Relaxed structures: amorphous Hf83Ti12La5 oxide

A learned potential made each cell by melting and quenching, and DFT then relaxed it at 0 K.

A cell of the glass, with its volume free (Hf28La2O67Ti4), relaxed in r2SCAN+rVV10:
101
Lattice="10.7507 0 0 0 10.7507 0 0 0 10.7507" pbc="T T T"
O 3.051 10.134 0.075
O 4.477 4.846 0.15
O 10.612 6.033 0.235
O 9.387 8.535 0.207
Hf 8.821 4.9 0.377
Hf 3.741 1.276 0.526
O 10.564 3.498 0.564
O 8.425 1.668 0.723
O 5.613 2.245 0.685
Hf 1.19 9.582 0.665
O 6.841 8.932 0.952
Hf 3.63 6.541 1.107
O 1.484 1.347 1.32
O 2.078 5.212 1.338
O 10.246 10.662 1.404
Ti 8.606 9.602 1.482
O 1.79 7.69 1.567
Hf 5.464 3.951 1.739
O 7.578 3.956 1.769
Hf 1.602 3.355 1.863
O 4.4 0.44 2.239
Hf 0.437 6.254 2.195
O 5.08 5.835 2.308
O 9.122 6.048 2.281
O 3.645 2.969 2.37
O 4.149 8.232 2.549
Hf 5.63 9.565 2.471
O 7.403 0.183 2.674
Hf 8.054 2.18 2.737
O 1.694 9.871 2.688
O 10.034 2.268 2.886
O 8.915 8.594 2.859
Hf 0.527 0.732 3.158
O 0.637 4.586 3.342
O 5.983 2.795 3.427
Ti 2.37 8.188 3.477
O 6.647 8.139 3.726
Ti 8.373 6.885 3.786
O 0.533 7.565 3.9
Hf 4.289 1.593 4.002
O 3.018 6.562 4.015
O 1.98 1.859 4.071
O 7.021 5.614 4.066
Hf 5.21 6.675 4.142
O 5.18 10.412 4.398
O 10.076 10.536 4.412
O 8.036 2.256 4.875
La 7.643 10.136 4.915
O 9.238 5.752 5.084
O 2.238 9.049 5.147
Hf 6.571 3.861 5.251
Hf 0.147 4.57 5.38
O 4.94 5.068 5.358
O 8.987 8.19 5.378
Hf 0.157 9.052 5.415
O 4.711 7.854 5.685
O 3.452 0.892 5.786
O 5.289 2.395 5.805
O 2.017 4.073 5.804
O 10.542 2.746 6.112
Hf 1.806 2.053 6.243
Hf 3.989 9.626 6.156
O 0.879 0.129 6.626
La 3.179 6.15 6.624
O 8.664 0.081 6.822
Hf 8.777 2.083 7.028
O 7.564 3.788 7.022
Hf 9.002 6.859 6.973
O 5.691 10.325 7.045
O 0.081 5.724 7.078
O 7.159 6.294 7.257
O 0.299 8.263 7.302
Hf 4.797 1.508 7.609
O 3.004 2.624 7.806
O 3.175 8.414 7.775
O 6.968 1.429 7.981
O 3.264 10.721 8.035
O 8.438 8.606 8.054
O 4.688 5.423 8.194
Hf 1.413 9.782 8.232
Ti 7.365 10.171 8.15
Hf 6.592 4.938 8.594
O 9.646 2.023 8.829
O 5.383 3.095 8.869
O 2.087 5.448 8.895
O 9.202 6.374 9.006
O 6.188 8.773 9.017
Hf 0.486 6.581 9.121
Hf 3.5 4.082 9.262
Hf 4.313 9.281 9.334
O 5.046 0.579 9.704
O 0.651 0.072 9.764
O 7.81 3.703 9.807
O 1.239 8.31 9.776
O 7.849 10.627 9.812
Hf 7.796 7.908 9.908
Hf 6.965 1.811 10.001
O 7.164 6.059 10.408
O 4.128 7.663 10.41
O 2.678 2.864 10.638
Hf 10.282 1.601 10.663

A cell of the glass, with its volume free (Hf28La2O67Ti4), relaxed in r2SCAN+rVV10:
101
Lattice="10.8787 0 0 0 10.8787 0 0 0 10.8787" pbc="T T T"
O 9.547 6.919 0.022
O 10.718 0.641 0.111
O 10.138 4.137 0.09
O 5.788 9.339 0.055
O 5.463 2.267 0.25
Hf 4.103 8.043 0.169
Hf 5.523 5.191 0.317
Hf 0.764 7.015 0.495
Hf 4.781 0.278 0.645
Hf 7.474 7.767 0.706
O 8.709 9.525 0.734
Hf 9.71 2.288 0.863
O 7.806 2.568 0.908
La 2.287 3.208 0.894
O 7.564 5.728 0.881
O 2.603 7.3 1.078
Hf 1.473 10.433 1.1
O 5.527 7.012 1.181
O 3.387 9.824 1.276
O 0.998 5.333 1.503
O 6.414 0.347 1.919
O 3.994 1.643 1.994
O 0.537 8.675 1.993
Hf 6.199 2.417 2.249
O 5.307 4.315 2.205
O 10.618 3.18 2.442
O 9.554 0.83 2.538
O 1.464 0.931 2.592
O 7.364 8.345 2.629
Hf 8.13 10.279 2.632
O 2.312 3.599 3.156
Hf 0.453 4.969 3.353
O 9.861 6.497 3.405
O 7.741 2.784 3.545
Ti 0.095 8.152 3.643
Hf 3.265 1.882 3.825
Hf 10.838 1.765 3.907
O 9.356 9.075 3.907
O 5.279 2.373 4.073
O 1.404 6.663 4.138
O 6.89 5.651 4.233
Hf 5.263 4.59 4.321
Hf 7.949 7.279 4.293
O 4.014 10.861 4.499
O 7.314 10.856 4.484
O 0.871 9.614 4.597
O 0.24 3.641 4.935
O 4.165 6.061 5.136
O 6.278 8.248 5.142
O 1.629 1.386 5.177
Hf 7.567 2.012 5.312
O 3.52 3.283 5.447
O 9.564 1.288 5.463
Hf 5.671 10.16 5.494
O 3.409 8.487 5.555
Hf 2.437 10.232 5.674
Ti 2.271 6.855 5.796
O 6.235 3.667 5.92
O 9.094 7.499 5.96
La 9.847 9.853 6.251
Hf 1.669 3.309 6.412
O 6.162 0.99 6.482
Hf 5.053 7.217 6.579
O 0.941 7.8 6.565
O 1.936 5.226 6.777
O 3.593 0.744 6.949
Hf 4.704 2.492 6.934
O 8.387 3.095 6.966
O 6.885 6.521 7.126
O 5.221 9.218 7.334
O 7.864 9.396 7.477
O 4.934 5.095 7.575
O 3.223 7.143 7.631
O 1.619 10.149 7.58
Hf 7.014 4.559 7.73
Ti 9.704 2.142 7.914
O 0.455 2.785 7.889
Hf 8.578 7.411 7.889
O 3.086 3.151 8.071
O 9.929 0.344 8.194
O 6.042 2.803 8.344
O 8.835 5.484 8.528
Hf 1.498 8.218 8.484
O 10.206 8.537 8.496
Hf 3.275 5.261 8.655
Hf 3.072 0.144 8.812
Hf 6.444 9.699 8.903
O 5.026 0.375 9.394
O 3.21 9.121 9.419
O 1.489 6.46 9.539
O 7.374 7.957 9.522
O 9.025 2.453 9.565
O 7.725 0.188 9.691
O 6.966 4.415 9.842
O 4.604 6.518 9.781
Hf 6.997 2.084 9.891
Hf 9.732 10.079 9.891
Ti 8.841 5.223 10.439
O 0.75 9.138 10.393
O 3.683 4.389 10.522
O 2.553 0.86 10.62

A cell of the glass, with its volume free (Hf28La2O67Ti4), relaxed in r2SCAN+rVV10:
101
Lattice="10.7987 0 0 0 10.7987 0 0 0 10.7987" pbc="T T T"
Hf 0.539 10.235 0.022
Ti 1.102 5.068 0.115
O 6.101 6.757 0.354
Hf 4.042 6.98 0.411
O 9.516 9.536 0.619
O 8.689 1.529 0.717
Ti 4.185 3.127 0.722
O 2.094 6.499 0.682
O 0.886 1.458 0.875
O 7.043 9.319 1.032
O 2.71 4.001 1.343
O 4.631 10.549 1.349
O 8.603 6.946 1.409
O 10.748 4.748 1.645
Hf 10.158 2.66 1.66
O 1.433 9.898 1.791
Hf 8.364 10.708 1.907
O 5.192 2.45 2.1
O 6.829 5.21 2.516
O 4.145 7.066 2.536
Hf 9.086 5.576 2.675
La 6.508 7.664 2.747
O 9.959 0.682 2.793
O 8.636 3.501 2.815
La 1.626 7.768 2.763
Hf 4.731 0.536 3.11
O 6.956 1.003 3.167
O 0.647 2.612 3.221
Hf 1.143 0.489 3.289
Hf 6.565 3.495 3.304
Hf 2.305 3.697 3.414
O 3.003 1.726 3.492
O 10.436 6.884 3.485
O 8.33 9.377 3.611
O 2.056 5.626 3.824
O 4.432 4.28 3.87
O 5.666 9.613 3.889
O 0.448 9.356 4.18
O 3.008 10.262 4.177
O 8.138 6.578 4.264
Hf 3.861 6.076 4.51
Hf 9.577 8.133 4.863
Hf 7.5 10.777 4.915
O 6.913 4.04 5.238
O 2.954 8.001 5.222
O 4.954 0.892 5.258
O 2.096 3.256 5.426
O 5.494 7.026 5.369
O 1.01 0.625 5.458
O 8.448 1.662 5.556
Hf 4.572 9.389 5.62
Hf 3.025 1.427 5.745
Ti 1.508 9.34 5.736
Hf 7.219 5.992 6.024
O 9.211 9.992 5.996
O 0.329 7.822 6.174
O 6.523 9.8 6.343
O 3.361 5.367 6.455
O 8.366 7.567 6.525
Ti 7.903 3.017 6.614
O 3.037 10.349 6.703
O 8.507 4.812 7.044
Hf 10.386 0.726 7.246
Hf 1.935 4.079 7.272
O 3.674 2.522 7.419
O 0.364 5.306 7.528
O 4.612 8.573 7.52
O 0.792 9.799 7.525
O 1.097 2.177 7.686
Hf 4.229 6.682 7.683
Hf 7.972 9.227 7.66
O 6.669 2.438 7.782
O 6.121 5.821 7.779
O 9.374 2.687 7.862
O 8.464 0.298 8.103
O 2.396 7.486 8.072
Hf 0.408 7.519 8.264
Hf 2.875 9.5 8.655
O 4.549 0.029 8.847
Hf 4.982 1.97 8.83
Hf 9.545 4.701 8.849
O 9.478 8.475 8.887
O 6.874 8.869 9.318
O 10.415 0.852 9.418
O 2.011 4.125 9.424
Hf 8.354 1.779 9.527
O 4.29 5.914 9.544
O 8.262 6.234 9.479
O 2.042 0.21 9.626
Hf 6.453 5.329 9.722
Hf 1.377 2.122 9.764
O 7.902 3.791 9.784
O 0.019 6.092 9.857
O 1.196 8.639 9.859
O 6.512 1.045 10.091
O 5.344 3.646 10.193
O 10.531 3.418 10.331
O 3.997 8.69 10.295
O 3.479 1.998 10.374
Hf 5.58 10.077 10.473
Hf 8.316 8.037 10.562

A cell of the glass, with its volume free (Hf28La2O67Ti4), relaxed in r2SCAN+rVV10:
101
Lattice="10.753 0 0 0 10.753 0 0 0 10.753" pbc="T T T"
Hf 3.712 4.922 0.228
O 7.183 8.759 0.218
O 0.167 2.921 0.4
O 2.704 3.189 0.635
La 9.499 4.577 0.705
O 5.962 0.55 0.752
O 9.155 6.919 0.78
O 7.753 2.892 1.046
O 8.577 0.087 1.139
Hf 2.138 10.01 1.135
O 5.176 3.802 1.178
Hf 4.276 1.887 1.438
Ti 9.437 8.601 1.358
O 0.141 9.62 1.607
O 1.163 1.077 1.66
O 3.442 6.198 1.842
O 5.281 8.607 1.914
O 0.931 5.13 1.979
Hf 6.79 10.12 2.223
O 3.634 0.086 2.256
Hf 1.278 3.162 2.269
O 6.863 6.034 2.349
Hf 10.039 0.591 2.54
Hf 6.767 3.83 2.557
O 2.413 8.608 2.587
Hf 5.044 6.723 2.834
O 10.438 7.437 2.82
O 8.159 8.622 2.792
O 5.795 2.011 2.942
O 10.108 2.5 2.973
O 3.166 2.708 3.05
O 8.832 4.672 3.038
Hf 1.582 6.772 3.032
Hf 8.703 6.627 3.549
O 8.059 0.385 3.701
Ti 3.807 9.617 3.682
O 5.081 4.863 3.838
O 5.614 10.317 3.925
O 1.098 3.655 4.29
O 4.241 7.831 4.346
O 10.635 10.573 4.303
O 2.627 5.636 4.352
O 7.326 3.3 4.581
Hf 9.862 3.697 4.719
Hf 3.112 3.677 4.798
O 2.739 10.377 4.828
Hf 6.248 1.362 4.854
O 10.112 5.724 5.032
O 7.374 6.128 5.007
O 1.488 7.737 5.184
Hf 8.886 10.101 5.292
O 9.125 8.061 5.374
O 5.013 2.843 5.591
Hf 6.021 4.638 5.599
Hf 1.325 0.59 5.905
O 10.527 1.995 5.873
Hf 3.25 6.798 5.901
O 2.469 2.207 5.999
O 7.797 0.981 6.263
O 5.364 6.812 6.33
Hf 0.042 7.159 6.389
O 7.196 9.326 6.363
O 5.224 0.533 6.492
O 3.951 4.88 6.51
O 8.993 3.683 6.641
Hf 7.324 7.393 6.58
O 10.123 10.455 6.888
O 1.408 5.805 7.033
Hf 9.259 1.727 7.461
O 6.658 5.069 7.513
O 2.331 0.114 7.607
La 4.026 2.198 7.847
O 8.927 6.825 7.784
O 3.42 7.473 7.875
Hf 6.366 10.523 7.855
O 0.728 8.556 7.957
Hf 8.497 4.646 8.311
Hf 4.986 6.067 8.324
Ti 1.343 4.856 8.637
O 6.5 7.706 8.56
O 1.882 3.078 8.688
Hf 2.643 9.212 8.688
O 8.315 0.074 8.829
Ti 10.406 9.98 8.828
O 10.631 1.176 8.872
O 4.785 9.699 8.859
O 6.099 1.459 8.973
O 8.459 2.809 9.107
O 4.426 4.338 9.144
O 10.358 4.938 9.08
Hf 8.171 7.43 9.768
O 2.137 5.713 9.94
O 7.744 5.501 9.966
O 9.671 8.815 10.028
O 1.183 10.226 9.961
Hf 1.392 1.756 10.148
O 4.926 6.614 10.324
Hf 7.552 1.383 10.421
Hf 5.2 8.559 10.538
O 3.226 0.896 10.586
O 3.158 8.754 10.63
